Relaxed structures from a DFT study of interstitial H near the interface of GeO2 on Ge(001)

They can include metastable forms and reference structures, such as a clean host or a free molecule. Learned potentials proposed many of the starting structures, and made any amorphous part.

A periodic cell (Ge124H7O63, charge -1), relaxed in r2SCAN:
194
Lattice="11.3532 0 0 0 11.3532 0 0.4811 -0.3806 28.5721" pbc="T T T"
O 5.033 4.861 0.079
H 4.404 9.223 0.072
O 6.005 0.247 0.585
O 3.169 2.855 0.804
O 8.583 8.278 0.793
H 11.116 5.448 1.026
Ge 7.243 1.311 1.29
Ge 2.059 7.472 1.308
Ge 9.777 9.508 1.29
Ge 1.957 1.684 1.392
Ge 4.3 4.06 1.473
Ge 7.417 7.136 1.547
Ge 3.88 9.191 1.491
Ge 10.16 4.386 1.564
Ge 0.202 8.418 2.642
Ge 2.968 5.656 2.738
Ge 3.038 11.204 2.67
Ge 8.649 11.21 2.674
Ge 0.189 2.778 2.751
Ge 5.911 2.766 2.769
Ge 5.748 8.365 2.843
Ge 8.684 5.638 2.989
Ge 4.478 1.27 4.128
Ge 10.097 1.287 4.103
Ge 1.522 9.899 4.136
Ge 1.567 4.22 4.182
Ge 10.189 7.068 4.232
Ge 7.201 9.868 4.159
Ge 7.246 4.16 4.274
Ge 4.415 6.92 4.272
Ge 3.025 2.739 5.523
Ge 8.704 2.708 5.589
Ge 2.963 8.435 5.565
Ge 8.678 8.473 5.568
Ge 0.126 11.268 5.597
Ge 5.846 11.267 5.633
Ge 5.816 5.537 5.697
Ge 0.186 5.604 5.654
Ge 1.579 1.348 6.967
Ge 7.275 1.322 7.043
Ge 10.099 4.158 7.019
Ge 7.271 7.026 6.997
Ge 4.397 9.837 7.006
Ge 10.065 9.86 7.043
Ge 4.393 4.112 7.063
Ge 1.593 7.02 7.056
Ge 2.974 -0.082 8.399
Ge 0.179 2.748 8.427
Ge 8.666 5.595 8.412
Ge 5.835 8.422 8.423
Ge 11.49 8.422 8.449
Ge 8.666 -0.088 8.486
Ge 5.84 2.721 8.464
Ge 2.996 5.575 8.469
Ge 7.257 4.189 9.841
Ge 1.576 9.848 9.837
Ge 4.385 1.308 9.855
Ge 10.122 1.333 9.866
Ge 1.568 4.154 9.891
Ge 4.436 7.003 9.866
Ge 10.062 6.995 9.87
Ge 7.228 9.833 9.887
Ge 8.704 2.794 11.236
Ge 5.763 -0.119 11.281
Ge 11.526 -0.113 11.279
Ge 2.999 2.727 11.31
Ge 5.834 5.572 11.288
Ge 11.483 5.577 11.284
Ge 3.007 8.445 11.257
Ge 8.647 8.411 11.312
Ge 7.214 1.38 12.551
Ge 1.571 7.024 12.641
Ge 1.599 1.263 12.729
Ge 4.41 4.174 12.728
Ge 10.094 4.164 12.742
Ge 7.21 6.988 12.739
Ge 10.106 9.835 12.707
Ge 4.363 9.838 12.776
Ge 8.597 -0.023 13.939
Ge 5.87 2.726 14.084
Ge 11.54 2.685 14.106
Ge 2.94 5.613 14.088
Ge 8.663 5.603 14.15
Ge 11.572 8.41 14.135
Ge 5.752 8.384 14.178
Ge 2.959 -0.123 14.282
Ge 10.035 1.267 15.434
Ge 7.267 9.879 15.378
Ge 1.602 4.128 15.501
Ge 7.26 4.14 15.54
Ge 10.157 6.976 15.543
Ge 4.526 1.295 15.571
Ge 4.222 7.032 15.639
Ge 1.521 9.782 15.782
Ge 9.136 8.928 16.598
Ge 5.638 5.445 16.802
Ge 10.833 10.763 16.779
Ge 5.959 -0.154 16.928
Ge 8.938 2.918 16.867
Ge 3.367 3.037 16.851
Ge 11.341 5.304 16.892
O 10.079 4.159 17.371
Ge 2.91 8.403 17.355
O 4.483 4.272 17.517
H 6.862 0.71 17.809
O 6.564 6.415 17.974
H 0.614 5.739 18.194
O 8.437 8.754 18.22
O 2.7 2.235 18.275
O 10.614 0.122 18.403
O 8.473 2.236 18.438
Ge 4.657 9.761 18.416
O 2.098 7.48 18.71
O 5.658 8.746 19.45
O 6.628 3.926 19.519
O 10.691 7.428 19.451
O 3.799 10.868 19.466
Ge 6.357 7.159 19.555
Ge 9.176 8.285 19.734
O 0.977 9.773 19.657
Ge 2.468 2.804 19.913
Ge 8.154 3.122 19.911
O 0.829 3.39 19.939
Ge 0.94 8.043 19.93
Ge 10.918 10.762 19.97
O 3.63 4.052 20.281
O 9.475 4.187 20.335
O 7.902 7.303 20.412
O 5.256 6.163 20.477
Ge 5.302 4.423 20.588
O 9.611 9.753 20.6
Ge 3.852 0.243 21.044
O 11.271 0.719 21.016
O 2.612 1.473 21.017
Ge 11.008 3.901 21.139
O 5.431 0.98 21.177
O 7.933 2.037 21.264
O 11.646 5.405 21.666
O 1.186 7.87 21.651
Ge 6.405 2.054 22.137
O 5.775 3.701 22.125
O 5.896 9.323 22.283
O 3.434 10.507 22.308
O 10.841 2.891 22.553
Ge 11.197 1.187 22.695
Ge 0.496 6.702 22.804
H 6.641 9.011 22.814
Ge 4.52 9.576 23.342
O 9.931 0.246 23.387
Ge 6.242 6.384 23.437
O 10.287 7.196 23.449
O 3.501 2.762 23.58
O 1.256 0.969 23.699
O 6.702 1.604 23.779
H 3.832 3.643 23.84
O 3.404 8.399 23.919
O 1.647 6.321 24.053
O 4.532 5.672 24.183
O 7.821 5.658 24.213
Ge 2.203 2.161 24.566
Ge 3.281 6.786 24.597
O 6.167 7.921 24.622
O 5.005 10.688 24.624
Ge 9.273 6.444 24.723
O 7.899 10.462 24.656
Ge 6.516 0.187 24.767
Ge 9.52 -0.26 25.012
O 1.181 3.494 25.008
O 10.395 5.301 25.401
O 10.585 9.778 25.474
O 2.917 1.348 25.935
O 8.743 7.65 25.924
H 9.516 0.857 26.032
Ge 7.002 7.894 26.139
Ge 11.497 4.24 26.169
O 6.471 0.745 26.431
O 3.124 6.934 26.358
O 1.767 10.052 26.594
O 10.559 2.96 26.941
Ge 11.521 9.391 26.886
O 6.355 6.525 27.046
Ge 2.667 0.098 27.099
O 11.753 7.672 27.071
O 6.668 9.303 27.159
O 1.158 5.038 27.364
Ge 1.813 6.679 27.483
Ge 5.941 10.851 27.533
O 8.165 4.333 27.615
O 4.197 10.87 27.705
Ge 9.387 3.223 28.236
Ge 6.955 5.446 28.272
O 10.747 9.956 28.367
O 1.74 0.729 28.453
O 8.626 1.648 28.516

A periodic cell (Ge124H7O63, charge +1), relaxed in r2SCAN:
194
Lattice="11.3532 0 0 0 11.3532 0 0.4811 -0.3806 28.5721" pbc="T T T"
O 5 4.826 0.106
H 4.348 9.287 0.063
O 5.781 0.561 0.586
O 3.162 2.817 0.82
O 8.577 8.226 0.772
H 11.148 5.416 1.011
Ge 7.209 1.367 1.308
Ge 2.031 7.436 1.292
Ge 9.764 9.467 1.305
Ge 1.971 1.645 1.45
Ge 4.277 4.022 1.512
Ge 10.183 4.35 1.525
Ge 3.865 9.169 1.491
Ge 7.453 7.114 1.656
Ge 8.603 11.185 2.642
Ge 2.942 5.627 2.748
Ge 0.19 8.391 2.66
Ge 3.052 11.174 2.714
Ge 0.178 2.744 2.759
Ge 5.914 2.784 2.829
Ge 5.736 8.352 2.86
Ge 8.743 5.59 3.019
Ge 10.069 1.254 4.088
Ge 4.492 1.25 4.161
Ge 1.55 4.191 4.196
Ge 1.522 9.871 4.153
Ge 7.191 9.856 4.171
Ge 7.261 4.163 4.313
Ge 4.397 6.901 4.276
Ge 10.216 7.036 4.267
Ge 3.022 2.718 5.535
Ge 8.708 2.682 5.6
Ge 2.961 8.414 5.582
Ge 8.678 8.45 5.57
Ge 0.111 11.247 5.593
Ge 5.814 5.537 5.711
Ge 0.201 5.576 5.688
Ge 5.856 11.249 5.662
Ge 1.571 1.324 6.97
Ge 10.103 4.128 7.033
Ge 7.272 7.017 7.013
Ge 4.402 9.814 7.018
Ge 10.068 9.836 7.048
Ge 7.288 1.303 7.061
Ge 4.397 4.094 7.068
Ge 1.607 6.996 7.077
Ge 2.978 -0.101 8.398
Ge 0.182 2.723 8.441
Ge 8.67 5.571 8.413
Ge 5.841 8.409 8.442
Ge 8.678 -0.109 8.496
Ge 5.849 2.704 8.467
Ge 3.01 5.555 8.484
Ge 0.146 8.401 8.452
Ge 7.265 4.166 9.845
Ge 1.59 9.827 9.835
Ge 4.394 1.289 9.85
Ge 10.128 1.311 9.884
Ge 1.579 4.13 9.895
Ge 4.449 6.98 9.882
Ge 10.074 6.968 9.864
Ge 7.238 9.821 9.897
Ge 0.197 -0.134 11.277
Ge 5.774 -0.126 11.287
Ge 3.019 2.709 11.306
Ge 8.703 2.774 11.251
Ge 5.849 5.545 11.295
Ge 11.493 5.554 11.284
Ge 3.018 8.428 11.263
Ge 8.663 8.385 11.298
Ge 7.205 1.375 12.581
Ge 1.585 6.999 12.639
Ge 1.627 1.245 12.72
Ge 4.425 4.148 12.736
Ge 10.104 4.145 12.746
Ge 7.236 6.964 12.726
Ge 10.128 9.803 12.682
Ge 4.382 9.825 12.775
Ge 8.628 -0.052 13.902
Ge 5.855 2.715 14.14
Ge 11.571 2.667 14.088
Ge 2.962 5.593 14.085
Ge 11.578 8.378 14.126
Ge 8.678 5.591 14.154
Ge 5.788 8.364 14.153
Ge 2.988 -0.128 14.281
Ge 7.312 9.851 15.341
Ge 10.069 1.227 15.385
Ge 1.626 4.107 15.492
Ge 4.516 1.268 15.647
Ge 7.28 4.142 15.563
Ge 10.177 6.948 15.557
Ge 4.278 7.011 15.615
Ge 1.546 9.761 15.736
Ge 9.153 8.905 16.601
Ge 8.972 2.875 16.798
Ge 10.88 10.745 16.754
Ge 6.035 -0.194 16.902
Ge 3.333 3.033 16.919
Ge 11.36 5.26 16.887
Ge 5.64 5.426 16.852
Ge 2.964 8.391 17.277
O 10.118 4.087 17.358
O 4.494 4.25 17.537
H 6.92 0.641 17.826
H 0.605 5.665 18.216
O 6.413 6.403 18.178
O 8.4 8.665 18.247
O 10.813 0.16 18.377
O 8.491 2.146 18.351
O 2.541 2.466 18.403
Ge 4.692 9.761 18.365
O 2.167 7.432 18.633
O 3.936 11.082 19.265
O 10.749 7.454 19.453
O 6.735 3.884 19.559
O 5.537 8.766 19.636
Ge 6.235 7.194 19.696
Ge 9.323 8.426 19.68
O 1.129 9.743 19.706
Ge 8.253 3.011 19.835
Ge 1.053 8.005 19.858
Ge 11.125 10.826 19.936
Ge 2.612 2.984 20.064
O 9.591 4.057 20.226
O 3.838 4.215 20.306
O 1.111 3.776 20.441
O 7.969 7.485 20.5
O 9.742 9.873 20.541
Ge 5.508 4.372 20.724
Ge 3.97 0.244 20.922
O 11.536 0.758 20.992
O 5.716 6.116 20.966
O 2.894 1.6 21.087
O 8.053 1.898 21.165
O 5.612 0.689 21.328
Ge 10.961 3.921 21.308
H 8.048 7.15 21.419
O 1.353 7.599 21.525
O 3.481 10.243 21.9
O 10.912 5.483 22.048
Ge 6.586 1.896 22.122
O 5.895 3.514 22.191
O 10.697 2.778 22.591
O 5.674 8.439 22.561
Ge 11.259 1.129 22.683
Ge 0.484 6.738 22.798
Ge 4.405 9.516 23.185
O 10.08 0.011 23.258
O 7.778 6.604 23.509
O 3.417 2.89 23.625
O 10.486 7.603 23.568
O 1.322 1.011 23.695
O 6.985 1.53 23.758
Ge 6.123 7.218 23.763
O 1.736 6.23 23.904
O 4.711 6.149 23.954
H 3.989 3.53 24.066
O 3.235 8.615 24.114
O 5.023 10.839 24.142
Ge 2.123 2.27 24.616
Ge 9.278 6.773 24.567
Ge 3.216 6.926 24.57
O 7.929 10.356 24.592
Ge 6.564 0.096 24.658
Ge 9.525 -0.276 24.904
O 0.979 3.559 24.875
O 10.061 5.275 25.026
O 6.05 8.248 25.177
O 10.446 9.764 25.567
H 9.492 0.974 25.757
O 2.834 1.566 26.046
Ge 11.225 4.334 25.963
O 8.727 7.605 26.005
O 6.428 0.67 26.301
O 3.121 6.674 26.294
O 1.672 10.272 26.409
Ge 7.099 8.012 26.547
O 10.351 3.035 26.759
O 0.514 7.755 26.834
Ge 11.545 9.466 26.869
Ge 2.663 0.177 27.079
O 0.831 5.134 27.195
O 6.391 6.602 27.275
Ge 1.747 6.635 27.425
O 4.194 10.753 27.436
O 6.928 9.461 27.502
O 8.116 4.365 27.645
Ge 5.932 10.932 27.564
Ge 9.349 3.231 28.203
Ge 6.943 5.41 28.447
O 10.843 9.902 28.415
O 1.784 0.638 28.515
O 8.591 1.657 28.501

A periodic cell (Ge124H7O63, net moment 1 μB), relaxed in r2SCAN:
194
Lattice="11.3532 0 0 0 11.3532 0 0.4811 -0.3806 28.5721" pbc="T T T"
O 5.008 4.828 0.107
H 4.358 9.272 0.06
O 5.792 0.569 0.583
O 3.162 2.824 0.82
O 8.575 8.225 0.788
H 11.145 5.426 1.021
Ge 7.215 1.366 1.311
Ge 2.032 7.432 1.284
Ge 9.759 9.47 1.309
Ge 1.969 1.648 1.437
Ge 4.282 4.025 1.511
Ge 10.183 4.356 1.53
Ge 3.865 9.163 1.485
Ge 7.45 7.107 1.659
Ge 8.604 11.185 2.649
Ge 2.945 5.63 2.746
Ge 0.195 8.393 2.653
Ge 3.054 11.175 2.7
Ge 0.181 2.746 2.756
Ge 5.918 2.785 2.829
Ge 5.734 8.351 2.859
Ge 8.742 5.591 3.026
Ge 10.072 1.258 4.088
Ge 1.524 9.875 4.146
Ge 4.49 1.252 4.155
Ge 1.553 4.194 4.193
Ge 7.188 9.856 4.171
Ge 7.261 4.164 4.317
Ge 4.396 6.902 4.277
Ge 10.218 7.043 4.265
Ge 3.023 2.72 5.532
Ge 8.709 2.684 5.601
Ge 2.961 8.418 5.58
Ge 8.679 8.454 5.569
Ge 0.114 11.25 5.589
Ge 5.814 5.54 5.713
Ge 0.203 5.579 5.685
Ge 5.854 11.252 5.659
Ge 1.571 1.328 6.967
Ge 10.104 4.133 7.031
Ge 7.273 7.022 7.011
Ge 4.401 9.817 7.017
Ge 10.069 9.841 7.045
Ge 7.287 1.304 7.059
Ge 4.397 4.096 7.068
Ge 1.608 7 7.075
Ge 2.978 -0.097 8.396
Ge 0.183 2.727 8.44
Ge 8.671 5.576 8.41
Ge 0.145 8.406 8.45
Ge 5.841 8.413 8.442
Ge 8.679 -0.105 8.495
Ge 5.849 2.707 8.465
Ge 3.011 5.559 8.484
Ge 4.393 1.292 9.848
Ge 7.265 4.173 9.84
Ge 1.589 9.831 9.832
Ge 10.128 1.316 9.883
Ge 1.578 4.135 9.894
Ge 4.451 6.983 9.882
Ge 10.073 6.974 9.861
Ge 7.239 9.826 9.896
Ge 8.704 2.785 11.246
Ge 0.198 -0.13 11.276
Ge 5.774 -0.12 11.284
Ge 3.018 2.713 11.304
Ge 5.851 5.546 11.296
Ge 11.492 5.561 11.281
Ge 3.019 8.433 11.259
Ge 8.662 8.388 11.298
Ge 7.201 1.391 12.574
Ge 1.587 7.004 12.636
Ge 1.626 1.252 12.72
Ge 4.423 4.149 12.736
Ge 10.101 4.156 12.744
Ge 7.236 6.967 12.727
Ge 10.13 9.806 12.68
Ge 4.382 9.83 12.771
Ge 8.625 -0.04 13.883
Ge 5.852 2.719 14.146
Ge 11.568 2.679 14.083
Ge 2.965 5.599 14.082
Ge 5.781 8.363 14.149
Ge 11.584 8.381 14.126
Ge 8.679 5.598 14.162
Ge 2.992 -0.121 14.278
Ge 7.317 9.855 15.311
Ge 10.063 1.238 15.369
Ge 1.629 4.112 15.488
Ge 7.261 4.161 15.569
Ge 4.271 7.011 15.618
Ge 10.183 6.957 15.565
Ge 4.523 1.261 15.657
Ge 1.558 9.768 15.73
Ge 9.167 8.936 16.572
Ge 10.887 10.757 16.723
Ge 8.95 2.873 16.783
Ge 3.334 3.033 16.919
Ge 11.358 5.257 16.891
Ge 5.638 5.452 16.884
Ge 6.033 11.123 16.899
O 10.11 4.079 17.32
Ge 2.955 8.393 17.285
O 4.486 4.253 17.535
H 6.92 0.616 17.81
H 0.594 5.628 18.232
O 6.384 6.438 18.17
O 8.406 8.818 18.184
O 10.793 0.149 18.348
O 8.467 2.146 18.332
O 2.508 2.47 18.384
Ge 4.711 9.716 18.386
O 2.104 7.432 18.591
O 3.951 11.076 19.235
O 10.689 7.49 19.341
O 6.741 3.896 19.553
O 5.518 8.742 19.644
Ge 6.358 7.211 19.745
Ge 9.201 8.382 19.676
O 1.109 9.744 19.692
Ge 8.248 3.014 19.824
Ge 0.967 8.004 19.809
Ge 11.068 10.787 19.909
Ge 2.597 2.949 20.061
O 9.63 4.01 20.178
O 3.85 4.135 20.308
O 1.12 3.771 20.465
O 7.962 7.444 20.452
O 9.718 9.831 20.525
Ge 5.511 4.396 20.718
Ge 3.957 0.226 20.895
O 5.627 6.127 20.924
O 11.46 0.74 20.959
O 2.816 1.53 21.052
O 8.047 1.905 21.158
O 5.575 0.751 21.292
Ge 10.956 3.899 21.308
O 1.258 7.589 21.483
O 3.516 10.213 21.876
H 7.529 10.35 21.955
Ge 6.577 1.915 22.111
O 10.886 5.436 22.09
O 5.907 3.537 22.192
O 10.691 2.757 22.596
O 5.691 8.389 22.577
Ge 11.213 1.096 22.65
Ge 0.432 6.734 22.783
O 10.023 0.001 23.25
Ge 4.432 9.486 23.165
O 3.396 2.806 23.582
O 10.456 7.569 23.616
O 1.262 0.96 23.689
O 6.987 1.517 23.742
O 7.716 6.418 23.717
Ge 6.124 7.168 23.787
O 1.709 6.25 23.884
H 3.915 3.52 23.971
O 4.679 6.134 23.976
O 3.232 8.624 24.096
O 5.034 10.819 24.126
Ge 3.19 6.937 24.549
Ge 6.565 0.089 24.646
Ge 2.096 2.213 24.581
Ge 9.253 6.731 24.612
O 7.931 10.346 24.669
Ge 9.532 -0.278 24.913
O 1.005 3.539 24.883
O 10.061 5.253 25.103
O 6.04 8.24 25.183
O 10.509 9.785 25.544
H 9.521 0.971 25.768
O 2.809 1.492 26.005
Ge 11.251 4.308 25.977
O 8.752 7.639 26.038
O 6.402 0.677 26.288
O 3.088 6.717 26.283
Ge 7.107 8.02 26.537
O 1.721 10.154 26.499
O 10.386 3.007 26.786
O 11.796 7.714 26.914
Ge 11.531 9.435 26.889
Ge 2.659 0.14 27.082
O 0.874 5.096 27.209
O 6.403 6.608 27.282
Ge 1.738 6.626 27.426
O 6.918 9.459 27.514
O 4.198 10.765 27.485
O 8.123 4.351 27.649
Ge 5.939 10.937 27.559
Ge 9.362 3.225 28.207
Ge 6.953 5.409 28.439
O 10.8 9.915 28.41
O 1.774 0.658 28.5
O 8.608 1.651 28.512

A periodic cell (Ge124H7O63, charge -1), relaxed in r2SCAN:
194
Lattice="11.3532 0 0 0 11.3532 0 0.4811 -0.3806 28.5721" pbc="T T T"
O 5.062 4.813 0.113
H 4.423 9.257 0.062
O 5.865 0.516 0.621
O 3.189 2.836 0.824
O 8.596 8.238 0.813
H 11.182 5.437 1.023
Ge 2.062 7.448 1.24
Ge 7.259 1.369 1.317
Ge 9.785 9.481 1.318
Ge 1.985 1.65 1.399
Ge 4.313 4.032 1.512
Ge 10.216 4.371 1.537
Ge 3.897 9.165 1.474
Ge 7.476 7.106 1.666
Ge 0.232 8.397 2.638
Ge 0.213 2.75 2.748
Ge 2.967 5.651 2.725
Ge 3.076 11.181 2.674
Ge 8.639 11.196 2.665
Ge 5.946 2.787 2.827
Ge 5.758 8.354 2.86
Ge 8.773 5.6 3.034
Ge 4.506 1.257 4.143
Ge 10.102 1.271 4.094
Ge 1.549 9.886 4.134
Ge 1.583 4.205 4.18
Ge 7.209 9.863 4.171
Ge 7.284 4.17 4.317
Ge 4.415 6.909 4.274
Ge 10.249 7.057 4.263
Ge 3.044 2.729 5.525
Ge 8.729 2.691 5.605
Ge 2.978 8.425 5.575
Ge 8.7 8.462 5.568
Ge 0.14 11.256 5.588
Ge 5.831 5.546 5.711
Ge 0.226 5.585 5.679
Ge 5.866 11.256 5.654
Ge 1.591 1.338 6.965
Ge 10.123 4.143 7.031
Ge 7.289 7.03 7.008
Ge 4.415 9.823 7.016
Ge 10.086 9.85 7.044
Ge 7.299 1.309 7.058
Ge 4.413 4.103 7.067
Ge 1.624 7.007 7.074
Ge 2.99 -0.09 8.396
Ge 0.197 2.733 8.441
Ge 8.683 5.583 8.41
Ge 0.156 8.41 8.45
Ge 5.855 8.419 8.442
Ge 8.69 -0.101 8.495
Ge 5.859 2.711 8.466
Ge 3.023 5.565 8.485
Ge 7.274 4.179 9.84
Ge 1.596 9.839 9.832
Ge 4.402 1.298 9.852
Ge 10.137 1.322 9.883
Ge 1.588 4.143 9.898
Ge 4.461 6.991 9.884
Ge 10.079 6.982 9.865
Ge 7.248 9.831 9.901
Ge 8.708 2.787 11.247
Ge 0.201 -0.128 11.281
Ge 5.779 -0.116 11.29
Ge 3.023 2.717 11.31
Ge 5.858 5.551 11.298
Ge 11.493 5.565 11.285
Ge 3.024 8.442 11.259
Ge 8.667 8.393 11.308
Ge 7.206 1.395 12.58
Ge 1.584 7.016 12.632
Ge 1.625 1.256 12.725
Ge 4.431 4.153 12.739
Ge 10.098 4.157 12.748
Ge 7.236 6.971 12.738
Ge 10.129 9.814 12.695
Ge 4.38 9.837 12.778
Ge 8.619 -0.034 13.903
Ge 11.557 2.676 14.088
Ge 2.959 5.606 14.068
Ge 11.585 8.387 14.136
Ge 5.86 2.723 14.155
Ge 8.674 5.593 14.173
Ge 5.773 8.366 14.157
Ge 2.989 -0.113 14.289
Ge 7.301 9.86 15.327
Ge 10.055 1.244 15.396
Ge 1.625 4.119 15.47
Ge 7.262 4.159 15.597
Ge 4.255 7.008 15.613
Ge 10.181 6.952 15.566
Ge 4.527 1.27 15.663
Ge 1.553 9.775 15.747
Ge 9.15 8.921 16.576
Ge 10.864 10.742 16.736
Ge 8.954 2.878 16.834
Ge 3.324 3.047 16.905
Ge 11.366 5.258 16.894
Ge 5.622 5.458 16.887
Ge 6.017 11.127 16.923
Ge 2.952 8.396 17.293
O 10.13 4.078 17.354
O 4.449 4.28 17.547
H 6.92 0.628 17.811
O 6.364 6.496 18.12
H 0.63 5.649 18.215
O 8.393 8.803 18.183
O 2.443 2.462 18.317
O 10.693 0.11 18.358
O 8.471 2.146 18.374
Ge 4.688 9.724 18.412
O 2.073 7.47 18.596
O 3.853 11.036 19.233
O 10.669 7.474 19.331
O 6.653 3.851 19.507
O 5.525 8.761 19.649
Ge 6.3 7.193 19.745
Ge 9.158 8.322 19.681
O 1.028 9.768 19.718
Ge 0.933 8.024 19.826
Ge 8.158 2.995 19.869
Ge 10.955 10.767 19.935
Ge 2.459 2.891 20.016
O 0.971 3.742 20.324
O 3.733 4.028 20.337
O 9.491 4.045 20.26
O 7.93 7.339 20.413
O 9.635 9.771 20.55
Ge 5.404 4.343 20.664
O 5.435 6.078 20.764
Ge 3.819 0.24 20.895
O 2.532 1.431 20.95
O 11.235 0.764 20.957
O 5.315 1.151 21.034
O 7.936 1.88 21.195
Ge 10.89 3.921 21.3
O 1.243 7.608 21.485
O 3.49 10.309 21.98
Ge 6.426 1.952 22.104
O 10.919 5.458 22.074
O 5.912 3.64 22.186
H 5.975 10.395 22.339
O 5.798 8.083 22.497
O 10.693 2.802 22.62
Ge 11.129 1.115 22.664
Ge 0.461 6.744 22.808
Ge 4.8 9.579 23.014
O 9.916 0.071 23.297
O 3.393 2.705 23.491
O 1.187 0.93 23.684
O 6.743 1.495 23.732
O 10.472 7.548 23.65
H 3.849 3.498 23.806
O 7.77 6.236 23.806
Ge 6.156 6.988 23.786
O 3.468 8.586 23.834
O 1.75 6.293 23.897
O 4.702 5.979 24.077
Ge 2.104 2.153 24.529
Ge 3.285 7.007 24.466
O 4.937 10.621 24.537
Ge 9.283 6.681 24.643
Ge 6.439 0.085 24.72
O 7.871 10.405 24.726
O 1.087 3.525 24.887
Ge 9.46 -0.227 24.966
O 10.146 5.237 25.145
O 6.101 8.131 25.133
O 10.506 9.859 25.563
H 9.48 1.01 25.835
O 2.831 1.432 25.946
Ge 11.351 4.302 25.989
O 8.791 7.625 26.058
O 3.104 6.909 26.233
O 6.431 0.746 26.366
Ge 7.128 8.011 26.505
O 1.756 10.091 26.558
O 10.485 3.013 26.829
Ge 11.517 9.45 26.895
O 11.748 7.722 26.974
Ge 2.68 0.119 27.064
O 0.993 5.115 27.191
O 6.433 6.627 27.325
Ge 1.782 6.692 27.359
O 6.899 9.452 27.48
O 8.177 4.36 27.644
O 4.205 10.839 27.638
Ge 5.955 10.951 27.575
Ge 9.414 3.236 28.21
Ge 6.999 5.409 28.437
O 10.796 9.947 28.424
O 1.774 0.711 28.455
O 8.659 1.665 28.529
